Relaxed crystal structures

Ba3Cu3Sc4O12 (I4/mcm), relaxed in r2SCAN+U:
{"group": "I4/mcm", "cell": {"a": 11.918, "c": 8.382}, "sites": [["Ba", "4c", 0, 0, 0], ["Ba", "8h", 0.2228, 0.7228, 0], ["Cu", "4b", 0, 0.5, 0.25], ["Cu", "8h", 0.3953, 0.8953, 0], ["Sc", "16j", 0.2415, 0, 0.25], ["O", "16i", 0.1277, 0.1277, 0.25], ["O", "16k", 0.002, 0.2638, 0], ["O", "16l", 0.1157, 0.6157, 0.2687]]}

Cu3TiTa3O11 (R-3c), relaxed in r2SCAN+U:
{"group": "R-3c", "cell": {"a": 6.217, "c": 36.895}, "sites": [["Cu", "18d", 0.5, 0, 0], ["Ti", "6b", 0, 0, 0], ["Ta", "18e", 0.3627, 0, 0.25], ["O", "36f", 0.2402, 0.2761, 0.0307], ["O", "18e", 0.7523, 0, 0.25], ["O", "12c", 0, 0, 0.0922]]}

Cu3HfTa3O11 (R-3c), relaxed in r2SCAN+U:
{"group": "R-3c", "cell": {"a": 6.262, "c": 37.831}, "sites": [["Cu", "18d", 0.5, 0, 0], ["Hf", "6b", 0, 0, 0], ["Ta", "18e", 0.3589, 0, 0.25], ["O", "36f", 0.2513, 0.2904, 0.0317], ["O", "18e", 0.7551, 0, 0.25], ["O", "12c", 0, 0, 0.0892]]}

Cu3SnTa3O11 (R-3c), relaxed in r2SCAN+U:
{"group": "R-3c", "cell": {"a": 6.271, "c": 37.333}, "sites": [["Cu", "18d", 0.5, 0, 0], ["Sn", "6b", 0, 0, 0], ["Ta", "18e", 0.3588, 0, 0.25], ["O", "36f", 0.2459, 0.2908, 0.0312], ["O", "18e", 0.7562, 0, 0.25], ["O", "12c", 0, 0, 0.0892]]}

Cu3GeNb3O11 (R-3c), relaxed in r2SCAN+U:
{"group": "R-3c", "cell": {"a": 6.213, "c": 36.016}, "sites": [["Cu", "18d", 0.5, 0, 0], ["Ge", "6b", 0, 0, 0], ["Nb", "18e", 0.363, 0, 0.25], ["O", "36f", 0.2288, 0.2712, 0.0295], ["O", "18e", 0.7544, 0, 0.25], ["O", "12c", 0, 0, 0.0933]]}

Cu3TiNb3O11 (R-3c), relaxed in r2SCAN+U:
{"group": "R-3c", "cell": {"a": 6.225, "c": 36.848}, "sites": [["Cu", "18d", 0.5, 0, 0], ["Ti", "6b", 0, 0, 0], ["Nb", "18e", 0.3619, 0, 0.25], ["O", "36f", 0.2399, 0.2766, 0.0305], ["O", "18e", 0.7539, 0, 0.25], ["O", "12c", 0, 0, 0.0923]]}

Cu3HfTa3O11 (C2/c), relaxed in r2SCAN+U:
{"group": "C2/c", "cell": {"a": 10.93, "b": 6.212, "c": 13.117, "beta": 105.71}, "sites": [["Cu", "4a", 0, 0, 0], ["Cu", "4b", 0, 0.5, 0], ["Cu", "4d", 0.25, 0.25, 0.5], ["Ta", "4c", 0.25, 0.25, 0], ["Hf", "4e", 0, 0.6173, 0.25], ["Ta", "8f", 0.1825, 0.9286, 0.75], ["O", "4e", 0, 0.0034, 0.25], ["O", "8f", 0.3728, 0.1303, 0.7527], ["O", "8f", 0.8402, 0.7518, 0.2795], ["O", "8f", 0.914, 0.6395, 0.0864], ["O", "8f", 0.7696, 0.0096, 0.0938], ["O", "8f", 0.6594, 0.5939, 0.0918]]}

Cu3HfTa3O11 (P63/m), relaxed in r2SCAN+U:
{"group": "P6_3/m", "cell": {"a": 6.291, "c": 12.528}, "sites": [["Cu", "6g", 0.5, 0, 0], ["Hf", "2b", 0, 0, 0], ["Ta", "6h", 0.6903, 0.6668, 0.25], ["O", "12i", 0.7496, 0.7041, 0.0943], ["O", "6h", 0.089, 0.6629, 0.25], ["O", "2a", 0, 0, 0.25], ["O", "2d", "2/3", "1/3", 0.25]]}

Cu3HfTa3O11 (C2/c), relaxed in r2SCAN+U:
{"group": "C2/c", "cell": {"a": 11.055, "b": 6.173, "c": 13.123, "beta": 106.48}, "sites": [["Cu", "4a", 0, 0, 0], ["Cu", "4b", 0, 0.5, 0], ["Cu", "4d", 0.25, 0.25, 0.5], ["Hf", "4c", 0.25, 0.25, 0], ["Ta", "4e", 0, 0.6208, 0.25], ["Ta", "8f", 0.1756, 0.9227, 0.7488], ["O", "4e", 0, 0.9847, 0.25], ["O", "8f", 0.3856, 0.1334, 0.7524], ["O", "8f", 0.8372, 0.7472, 0.2668], ["O", "8f", 0.9252, 0.64, 0.0941], ["O", "8f", 0.7639, 0.0214, 0.0969], ["O", "8f", 0.6567, 0.5815, 0.0941]]}
